Relaxed structures from a DFT study of MoO2Cl2 adsorbed on Mo(111)

They can include metastable forms and reference structures, such as a clean host or a free molecule. Learned potentials proposed many of the starting structures, and made any amorphous part.

A slab (Cl2Mo85O2), relaxed in rev-vdW-DF2 with the first 42 atoms held:
89
Lattice="11.7814 0 0 -5.8907 10.203 0 0 0 25" pbc="T T F"
Mo 9.257 0.486 6
Mo 1.683 1.943 6
Mo 5.891 3.401 6
Mo -1.683 4.859 6
Mo 2.525 6.316 6
Mo 6.732 7.774 6
Mo -0.841 9.231 6
Mo 6.732 0.972 6.909
Mo -0.841 2.429 6.909
Mo 3.366 3.887 6.909
Mo 7.574 5.344 6.909
Mo 0 6.802 6.909
Mo 4.208 8.26 6.909
Mo -3.366 9.717 6.909
Mo 0 0 7.818
Mo 4.208 1.458 7.818
Mo 8.415 2.915 7.818
Mo 0.842 4.373 7.818
Mo 5.049 5.83 7.818
Mo -2.525 7.288 7.818
Mo 1.683 8.745 7.818
Mo 9.257 0.486 8.727
Mo 1.683 1.943 8.727
Mo 5.891 3.401 8.727
Mo -1.683 4.859 8.727
Mo 2.525 6.316 8.727
Mo 6.732 7.774 8.727
Mo -0.841 9.231 8.727
Mo 6.732 0.972 9.636
Mo -0.841 2.429 9.636
Mo 3.366 3.887 9.636
Mo 7.574 5.344 9.636
Mo 0 6.802 9.636
Mo 4.208 8.26 9.636
Mo -3.366 9.717 9.636
Mo 0 0 10.545
Mo 4.208 1.458 10.545
Mo 8.415 2.915 10.545
Mo 0.842 4.373 10.545
Mo 5.049 5.83 10.545
Mo -2.525 7.288 10.545
Mo 1.683 8.745 10.545
Mo 9.263 0.49 11.473
Mo 1.684 1.941 11.453
Mo 5.889 3.397 11.473
Mo -1.687 4.859 11.462
Mo 2.532 6.316 11.463
Mo 6.729 7.775 11.467
Mo -0.85 9.236 11.467
Mo 6.732 0.967 12.386
Mo -0.834 2.439 12.395
Mo 3.35 3.88 12.377
Mo 7.572 5.333 12.381
Mo -0.006 6.805 12.38
Mo 4.208 8.255 12.392
Mo -3.379 9.72 12.384
Mo -0.004 0.012 13.307
Mo 4.177 1.464 13.321
Mo 8.448 2.913 13.308
Mo 0.836 4.378 13.267
Mo 5.034 5.806 13.299
Mo -2.546 7.298 13.3
Mo 1.682 8.745 13.292
Mo 1.681 1.972 14.24
Mo 5.877 3.359 14.232
Mo 2.493 6.292 14.248
Mo 6.717 7.744 14.243
Mo -0.85 9.242 14.234
Mo 9.276 0.486 14.251
Mo -1.642 4.858 14.264
Mo 6.733 0.965 15.014
Mo 7.562 5.321 15.002
Mo -0.028 6.86 15.003
Mo 4.192 8.218 15.01
Mo 3.357 3.913 15.099
Mo -3.381 9.678 15.088
Mo -0.834 2.447 15.152
Mo 1.673 8.761 15.741
Mo 8.37 2.939 15.762
Mo 5.088 5.84 15.767
Mo -2.553 7.228 15.765
Mo 5.834 10.125 15.808
Mo 4.252 1.407 15.863
Mo 0.745 4.545 15.908
Mo 1.668 2.139 16.858
O -0.241 1.524 16.985
Cl 3.875 3.256 17.527
Cl 2.89 0.01 17.588
O 0.968 3.825 17.613

A slab (Cl2Mo85O2), relaxed in rev-vdW-DF2 with the first 42 atoms held:
89
Lattice="11.7814 0 0 -5.8907 10.203 0 0 0 25" pbc="T T F"
Mo 9.257 0.486 6
Mo 1.683 1.943 6
Mo 5.891 3.401 6
Mo -1.683 4.859 6
Mo 2.525 6.316 6
Mo 6.732 7.774 6
Mo -0.841 9.231 6
Mo 6.732 0.972 6.909
Mo -0.841 2.429 6.909
Mo 3.366 3.887 6.909
Mo 7.574 5.344 6.909
Mo 0 6.802 6.909
Mo 4.208 8.26 6.909
Mo -3.366 9.717 6.909
Mo 0 0 7.818
Mo 4.208 1.458 7.818
Mo 8.415 2.915 7.818
Mo 0.842 4.373 7.818
Mo 5.049 5.83 7.818
Mo -2.525 7.288 7.818
Mo 1.683 8.745 7.818
Mo 9.257 0.486 8.727
Mo 1.683 1.943 8.727
Mo 5.891 3.401 8.727
Mo -1.683 4.859 8.727
Mo 2.525 6.316 8.727
Mo 6.732 7.774 8.727
Mo -0.841 9.231 8.727
Mo 6.732 0.972 9.636
Mo -0.841 2.429 9.636
Mo 3.366 3.887 9.636
Mo 7.574 5.344 9.636
Mo 0 6.802 9.636
Mo 4.208 8.26 9.636
Mo -3.366 9.717 9.636
Mo 0 0 10.545
Mo 4.208 1.458 10.545
Mo 8.415 2.915 10.545
Mo 0.842 4.373 10.545
Mo 5.049 5.83 10.545
Mo -2.525 7.288 10.545
Mo 1.683 8.745 10.545
Mo 2.525 6.314 11.448
Mo 9.262 0.486 11.466
Mo 1.68 1.948 11.47
Mo 5.881 3.41 11.465
Mo -1.675 4.862 11.473
Mo 6.725 7.77 11.474
Mo -0.846 9.233 11.462
Mo 6.725 0.974 12.372
Mo -0.842 2.421 12.391
Mo 3.36 3.899 12.374
Mo 7.577 5.334 12.386
Mo -0.001 6.81 12.394
Mo 4.194 8.263 12.398
Mo -3.359 9.707 12.382
Mo 4.184 1.471 13.289
Mo 8.412 2.906 13.292
Mo 0.846 4.382 13.31
Mo 5.027 5.835 13.312
Mo -2.511 7.283 13.305
Mo 1.68 8.748 13.264
Mo 5.887 10.18 13.304
Mo 1.686 1.925 14.223
Mo 5.882 3.378 14.221
Mo -1.667 4.856 14.24
Mo 2.51 6.341 14.219
Mo 6.716 7.744 14.241
Mo 9.234 0.441 14.259
Mo -0.798 9.216 14.256
Mo 6.691 1.019 15.005
Mo -0.847 2.4 15.002
Mo 7.587 5.31 15.003
Mo -3.352 9.704 15.003
Mo 3.36 3.863 15.13
Mo -0.062 6.806 15.159
Mo 4.242 8.301 15.158
Mo 8.406 2.924 15.742
Mo 0.044 0.038 15.774
Mo 4.199 1.394 15.807
Mo 0.808 4.337 15.816
Mo 5.078 5.821 15.816
Mo -2.584 7.313 15.771
Mo 1.61 8.918 15.875
Mo 2.449 6.527 16.704
O 0.56 5.938 17.017
O 4.294 7.242 17.016
Cl 3.639 3.094 17.523
Cl 1.763 8.502 18.224

A slab (Cl2Mo85O2), relaxed in rev-vdW-DF2 with the first 42 atoms held:
89
Lattice="11.7814 0 0 -5.8907 10.203 0 0 0 25" pbc="T T F"
Mo 9.257 0.486 6
Mo 1.683 1.943 6
Mo 5.891 3.401 6
Mo -1.683 4.859 6
Mo 2.525 6.316 6
Mo 6.732 7.774 6
Mo -0.841 9.231 6
Mo 6.732 0.972 6.909
Mo -0.841 2.429 6.909
Mo 3.366 3.887 6.909
Mo 7.574 5.344 6.909
Mo 0 6.802 6.909
Mo 4.208 8.26 6.909
Mo -3.366 9.717 6.909
Mo 0 0 7.818
Mo 4.208 1.458 7.818
Mo 8.415 2.915 7.818
Mo 0.842 4.373 7.818
Mo 5.049 5.83 7.818
Mo -2.525 7.288 7.818
Mo 1.683 8.745 7.818
Mo 9.257 0.486 8.727
Mo 1.683 1.943 8.727
Mo 5.891 3.401 8.727
Mo -1.683 4.859 8.727
Mo 2.525 6.316 8.727
Mo 6.732 7.774 8.727
Mo -0.841 9.231 8.727
Mo 6.732 0.972 9.636
Mo -0.841 2.429 9.636
Mo 3.366 3.887 9.636
Mo 7.574 5.344 9.636
Mo 0 6.802 9.636
Mo 4.208 8.26 9.636
Mo -3.366 9.717 9.636
Mo 0 0 10.545
Mo 4.208 1.458 10.545
Mo 8.415 2.915 10.545
Mo 0.842 4.373 10.545
Mo 5.049 5.83 10.545
Mo -2.525 7.288 10.545
Mo 1.683 8.745 10.545
Mo 9.252 0.493 11.464
Mo 1.679 1.949 11.457
Mo 5.894 3.405 11.464
Mo -1.681 4.853 11.47
Mo 2.528 6.309 11.47
Mo 6.732 7.771 11.467
Mo -0.841 9.23 11.467
Mo 6.735 0.968 12.395
Mo -0.84 2.422 12.38
Mo 3.365 3.875 12.382
Mo 7.569 5.334 12.387
Mo 0 6.793 12.383
Mo 4.208 8.256 12.39
Mo -3.366 9.719 12.402
Mo 11.766 0.012 13.259
Mo 4.202 1.475 13.263
Mo 8.428 2.908 13.31
Mo 0.848 4.34 13.314
Mo 5.038 5.807 13.303
Mo -2.539 7.29 13.283
Mo 1.684 8.751 13.292
Mo -1.676 4.865 14.23
Mo 2.502 6.305 14.227
Mo 6.695 7.789 14.248
Mo 9.294 0.47 14.267
Mo 1.681 1.933 14.264
Mo 5.873 3.358 14.265
Mo -0.84 9.247 14.253
Mo 6.756 0.965 15.024
Mo 7.563 5.337 15.005
Mo -0.011 6.807 15.002
Mo 4.189 8.232 15.016
Mo -3.367 9.683 15.011
Mo -0.88 2.417 15.099
Mo 3.396 3.896 15.097
Mo -2.542 7.267 15.733
Mo 1.669 8.741 15.738
Mo 8.372 2.943 15.775
Mo 0.799 4.457 15.844
Mo 5.088 5.848 15.768
Mo 4.232 1.365 15.878
Mo 5.916 10.109 15.885
Mo 1.645 2.007 16.959
Cl -0.593 3.175 17.527
Cl 2.685 4.308 17.525
O 0.644 0.469 17.582
O 3.385 1.416 17.571

A slab (Cl2Mo85O2), relaxed in rev-vdW-DF2 with the first 42 atoms held:
89
Lattice="11.7814 0 0 -5.8907 10.203 0 0 0 25" pbc="T T F"
Mo 9.257 0.486 6
Mo 1.683 1.943 6
Mo 5.891 3.401 6
Mo -1.683 4.859 6
Mo 2.525 6.316 6
Mo 6.732 7.774 6
Mo -0.841 9.231 6
Mo 6.732 0.972 6.909
Mo -0.841 2.429 6.909
Mo 3.366 3.887 6.909
Mo 7.574 5.344 6.909
Mo 0 6.802 6.909
Mo 4.208 8.26 6.909
Mo -3.366 9.717 6.909
Mo 0 0 7.818
Mo 4.208 1.458 7.818
Mo 8.415 2.915 7.818
Mo 0.842 4.373 7.818
Mo 5.049 5.83 7.818
Mo -2.525 7.288 7.818
Mo 1.683 8.745 7.818
Mo 9.257 0.486 8.727
Mo 1.683 1.943 8.727
Mo 5.891 3.401 8.727
Mo -1.683 4.859 8.727
Mo 2.525 6.316 8.727
Mo 6.732 7.774 8.727
Mo -0.841 9.231 8.727
Mo 6.732 0.972 9.636
Mo -0.841 2.429 9.636
Mo 3.366 3.887 9.636
Mo 7.574 5.344 9.636
Mo 0 6.802 9.636
Mo 4.208 8.26 9.636
Mo -3.366 9.717 9.636
Mo 0 0 10.545
Mo 4.208 1.458 10.545
Mo 8.415 2.915 10.545
Mo 0.842 4.373 10.545
Mo 5.049 5.83 10.545
Mo -2.525 7.288 10.545
Mo 1.683 8.745 10.545
Mo 9.26 0.486 11.463
Mo 1.679 1.945 11.467
Mo 5.892 3.399 11.466
Mo -1.679 4.867 11.474
Mo 2.52 6.307 11.466
Mo 6.735 7.78 11.465
Mo -0.848 9.225 11.45
Mo 6.728 0.957 12.398
Mo -0.839 2.428 12.387
Mo 3.362 3.885 12.386
Mo 7.573 5.343 12.388
Mo 0.007 6.804 12.393
Mo 4.207 8.254 12.385
Mo -3.361 9.72 12.38
Mo 0.017 0.005 13.303
Mo 4.194 1.447 13.274
Mo 8.408 2.905 13.284
Mo 0.832 4.39 13.312
Mo 5.037 5.825 13.292
Mo -2.508 7.303 13.304
Mo 1.676 8.722 13.266
Mo 9.255 0.452 14.241
Mo 5.87 3.374 14.244
Mo -1.695 4.875 14.247
Mo 6.72 7.773 14.216
Mo 1.708 1.945 14.264
Mo 2.509 6.36 14.283
Mo -0.835 9.231 14.252
Mo 6.749 0.971 15.019
Mo -0.849 2.427 15.007
Mo 3.36 3.888 15.016
Mo 7.554 5.337 15.001
Mo 4.239 8.255 15.016
Mo -3.386 9.749 15.11
Mo 0.014 6.768 15.163
Mo 8.42 2.9 15.732
Mo 5.046 5.812 15.737
Mo 11.732 0.029 15.772
Mo 0.843 4.305 15.771
Mo -2.588 7.237 15.811
Mo 4.224 1.548 15.867
Mo 1.777 8.812 15.905
Mo -0.787 9.136 16.903
O -0.907 7.154 16.989
Cl -3.342 8.947 17.55
O 1.026 8.976 17.619
Cl 4.89 1.072 18.153

A slab (Cl2Mo85O2), relaxed in rev-vdW-DF2 with the first 42 atoms held:
89
Lattice="11.7814 0 0 -5.8907 10.203 0 0 0 25" pbc="T T F"
Mo 9.257 0.486 6
Mo 1.683 1.943 6
Mo 5.891 3.401 6
Mo -1.683 4.859 6
Mo 2.525 6.316 6
Mo 6.732 7.774 6
Mo -0.841 9.231 6
Mo 6.732 0.972 6.909
Mo -0.841 2.429 6.909
Mo 3.366 3.887 6.909
Mo 7.574 5.344 6.909
Mo 0 6.802 6.909
Mo 4.208 8.26 6.909
Mo -3.366 9.717 6.909
Mo 0 0 7.818
Mo 4.208 1.458 7.818
Mo 8.415 2.915 7.818
Mo 0.842 4.373 7.818
Mo 5.049 5.83 7.818
Mo -2.525 7.288 7.818
Mo 1.683 8.745 7.818
Mo 9.257 0.486 8.727
Mo 1.683 1.943 8.727
Mo 5.891 3.401 8.727
Mo -1.683 4.859 8.727
Mo 2.525 6.316 8.727
Mo 6.732 7.774 8.727
Mo -0.841 9.231 8.727
Mo 6.732 0.972 9.636
Mo -0.841 2.429 9.636
Mo 3.366 3.887 9.636
Mo 7.574 5.344 9.636
Mo 0 6.802 9.636
Mo 4.208 8.26 9.636
Mo -3.366 9.717 9.636
Mo 0 0 10.545
Mo 4.208 1.458 10.545
Mo 8.415 2.915 10.545
Mo 0.842 4.373 10.545
Mo 5.049 5.83 10.545
Mo -2.525 7.288 10.545
Mo 1.683 8.745 10.545
Mo 5.885 3.396 11.446
Mo 9.251 0.481 11.464
Mo 1.688 1.948 11.467
Mo -1.682 4.855 11.464
Mo 2.522 6.317 11.466
Mo 6.734 7.772 11.467
Mo -0.841 9.241 11.471
Mo 6.741 0.973 12.393
Mo -0.841 2.426 12.376
Mo 3.369 3.895 12.389
Mo 7.565 5.331 12.4
Mo 0.004 6.801 12.382
Mo 4.207 8.259 12.381
Mo -3.363 9.719 12.391
Mo 4.221 1.483 13.305
Mo 8.404 2.894 13.274
Mo 0.858 4.379 13.303
Mo 5.033 5.818 13.28
Mo -2.534 7.273 13.28
Mo 1.678 8.761 13.309
Mo 5.88 10.202 13.291
Mo 1.672 1.956 14.232
Mo -1.691 4.841 14.245
Mo 6.724 7.764 14.246
Mo -0.847 9.225 14.24
Mo 9.243 0.514 14.267
Mo 5.894 3.403 14.262
Mo 2.552 6.319 14.257
Mo -0.834 2.425 15.012
Mo 7.579 5.338 15.039
Mo -0.005 6.801 15.002
Mo 4.202 8.274 15.013
Mo -3.369 9.717 14.999
Mo 6.758 0.93 15.157
Mo 3.318 3.92 15.16
Mo -2.526 7.271 15.732
Mo 5.889 10.195 15.737
Mo 4.179 1.436 15.81
Mo 0.766 4.407 15.771
Mo 1.679 8.677 15.775
Mo 8.56 2.986 15.86
Mo 5.089 5.984 15.855
Mo 5.804 3.297 16.878
O 5.87 1.285 16.989
O 3.796 3.093 16.989
Cl 7.915 3.138 18.174
Cl 5.364 5.369 18.17
